Relaxed surfaces of MgSn3Pt2 (P42/mcm)

Miller indices refer to the conventional cell with roughly a = 6.4 Å, c = 6.5 Å. A slab's termination, or an adsorbate's site, needn't be the most stable one. Unless it was free, the lattice is the bulk crystal's, which may come from another functional.

A (111) slab (6 Mg, 12 Pt and 18 Sn atoms), relaxed in r2SCAN:
36
Lattice="8.9889 0 0 4.4944 7.8666 0 0 0 23.5417" pbc="T T F"
Sn 4.494 1.351 7.04
Sn 6.794 5.214 7.194
Sn 11.184 5.214 7.194
Mg 8.989 1.36 7.487
Pt 4.494 6.543 8.124
Pt 8.989 6.568 8.111
Pt 2.282 2.634 8.187
Pt 6.707 2.634 8.187
Sn 2.293 0.01 8.951
Sn 6.696 0.01 8.951
Sn 4.494 3.96 8.952
Mg 8.989 3.988 9.042
Sn 4.494 6.637 10.805
Mg 8.989 6.635 10.83
Sn 2.251 2.684 10.892
Sn 6.738 2.684 10.892
Pt 4.494 4.031 11.72
Pt 2.228 0.082 11.771
Pt 6.761 0.082 11.771
Pt 8.989 3.999 11.821
Sn 6.745 5.345 12.649
Sn 11.232 5.345 12.649
Mg 4.494 1.394 12.712
Sn 8.989 1.392 12.736
Mg 4.494 4.042 14.5
Sn 2.293 0.153 14.591
Sn 6.696 0.153 14.591
Sn 8.989 4.07 14.59
Pt 4.494 1.461 15.431
Pt 8.989 1.487 15.417
Pt 6.777 5.396 15.355
Pt 11.201 5.396 15.355
Mg 4.494 6.67 16.054
Sn 2.299 2.816 16.347
Sn 6.689 2.816 16.347
Sn 8.989 6.679 16.501

A (101) slab (6 Mg, 12 Pt and 18 Sn atoms), relaxed in r2SCAN:
36
Lattice="6.3561 0 0 0 9.06 0 0 0 25.6441" pbc="T T F"
Sn 3.113 8.024 6.931
Sn 3.241 3.491 7.052
Sn 0.027 7.955 7.139
Pt 4.792 1.161 7.337
Mg 6.287 3.504 7.334
Pt 4.735 5.785 7.326
Sn 3.16 1.221 9.37
Pt 1.625 3.476 9.407
Sn 3.136 5.768 9.422
Sn 0.052 1.164 9.459
Mg 0.003 5.803 9.456
Pt 1.639 8.013 9.465
Pt 4.753 1.256 11.645
Sn 0.004 3.534 11.669
Sn 3.184 3.514 11.683
Pt 4.751 5.784 11.699
Mg 0.016 8.037 11.72
Sn 3.196 8.057 11.707
Sn 3.16 1.286 13.937
Mg 6.34 1.307 13.924
Pt 1.605 3.56 13.945
Sn 3.172 5.829 13.961
Sn 6.353 5.809 13.975
Pt 1.603 8.087 13.999
Pt 4.717 1.33 16.179
Mg 6.353 3.54 16.188
Sn 3.22 3.575 16.222
Pt 4.731 5.868 16.237
Sn 6.304 8.179 16.185
Sn 3.196 8.122 16.274
Pt 1.621 3.558 18.318
Mg 0.069 5.839 18.31
Pt 1.564 8.182 18.307
Sn 6.329 1.388 18.505
Sn 3.115 5.852 18.593
Sn 3.243 1.319 18.713

A (212) slab (10 Mg, 20 Pt and 30 Sn atoms), relaxed in r2SCAN:
60
Lattice="9.06 0 0 -4.4592 13.495 0 0 0 24.9867" pbc="T T F"
Sn 3.556 11.627 7.13
Sn -0.972 11.515 7.247
Pt 1.3 10.142 7.905
Pt -3.29 10.171 7.966
Sn 1.169 1.924 8.255
Sn 3.503 8.619 8.265
Mg -0.979 8.657 8.395
Mg 5.802 1.844 8.528
Pt 3.49 0.36 8.808
Pt 8.035 0.344 8.86
Sn 3.549 5.671 9.009
Sn -1.015 5.593 9.153
Sn -3.221 12.448 9.288
Sn 1.31 12.401 9.289
Pt 1.274 4.196 9.775
Pt 5.743 4.179 9.885
Sn 3.482 2.694 10.303
Mg 8.078 2.708 10.362
Mg 1.327 9.388 10.452
Sn 5.762 9.379 10.493
Pt -0.997 7.872 10.966
Pt 3.55 7.888 11.008
Sn 1.3 6.412 11.316
Sn 5.804 6.4 11.356
Sn -0.929 13.157 11.408
Sn 3.596 13.121 11.479
Pt -3.197 11.685 11.96
Pt 1.323 11.686 11.989
Mg 1.307 3.445 12.398
Sn 5.819 3.41 12.498
Sn -0.935 10.178 12.489
Mg 3.577 10.144 12.589
Pt 3.561 1.902 12.998
Pt 8.081 1.903 13.027
Sn 1.288 0.468 13.508
Sn 5.813 0.432 13.579
Sn -0.92 7.188 13.63
Sn 3.584 7.177 13.67
Pt 1.334 5.701 13.979
Pt 5.881 5.717 14.021
Sn -0.878 4.21 14.493
Mg 3.557 4.2 14.535
Mg -3.194 10.881 14.625
Sn 1.402 10.894 14.684
Pt -0.859 9.41 15.102
Pt 3.61 9.393 15.211
Sn 8.105 1.14 15.699
Sn 3.574 1.188 15.698
Sn 5.899 7.996 15.834
Sn 1.335 7.918 15.977
Pt -3.151 13.245 16.126
Pt 1.394 13.229 16.179
Mg -0.918 11.745 16.459
Mg 5.863 4.932 16.591
Sn 1.381 4.969 16.722
Sn 3.715 11.665 16.732
Pt -0.886 3.418 17.021
Pt 3.584 3.447 17.081
Sn 5.856 2.073 17.739
Sn 1.328 1.962 17.857

A (221) slab (10 Mg, 20 Pt and 30 Sn atoms), relaxed in r2SCAN with the first 20 atoms held:
60
Lattice="8.9889 0 0 4.4944 13.6723 0 0 0 24.9317" pbc="T T F"
Pt 6.742 7.669 10.874
Pt 11.236 7.669 10.874
Sn 2.247 2.357 11.405
Sn 6.742 2.357 11.405
Mg 4.494 9.193 11.405
Sn 8.989 9.193 11.405
Pt 4.494 3.881 11.936
Pt 8.989 3.881 11.935
Sn 2.247 5.406 12.466
Sn 6.742 5.406 12.466
Mg 4.494 12.242 12.466
Sn 8.989 12.242 12.466
Pt 2.248 0.094 12.996
Pt 6.741 0.094 12.996
Sn 4.494 1.618 13.527
Mg 8.989 1.618 13.527
Sn 6.742 8.454 13.527
Sn 11.236 8.454 13.527
Pt 4.494 9.979 14.058
Pt 8.989 9.979 14.057
Sn 2.306 3.838 7.255
Sn 6.685 3.843 7.255
Pt 4.494 5.398 7.83
Pt 8.99 5.352 7.815
Sn 8.987 0.033 8.091
Sn 2.286 6.947 8.144
Sn 6.703 6.95 8.143
Mg 4.494 0.17 8.545
Pt 2.201 1.579 8.835
Pt 6.787 1.582 8.836
Sn 6.715 9.906 9.169
Sn 11.266 9.905 9.17
Mg 4.494 3.148 9.292
Sn 8.99 3.096 9.253
Pt 4.496 11.389 9.788
Pt 8.99 11.416 9.872
Mg 4.495 6.169 10.343
Sn 8.988 6.179 10.303
Sn 6.68 12.926 10.31
Sn 11.298 12.925 10.31
Sn 6.672 11.464 14.519
Sn 11.305 11.464 14.52
Sn 4.495 4.72 14.587
Mg 8.988 4.684 14.573
Pt 2.3 6.225 15.066
Pt 6.687 6.227 15.066
Mg 8.988 7.609 15.439
Sn 2.205 1.038 15.622
Sn 6.785 1.039 15.621
Sn 4.492 7.755 15.897
Pt 4.495 2.495 16.091
Pt 8.989 2.477 16.139
Mg 8.989 11.036 16.542
Sn 2.208 4.012 16.694
Sn 6.78 4.013 16.694
Sn 4.496 10.744 16.904
Pt 6.662 12.424 16.97
Pt 11.317 12.424 16.971
Mg 4.495 0.15 17.445
Sn 8.989 0.209 17.843
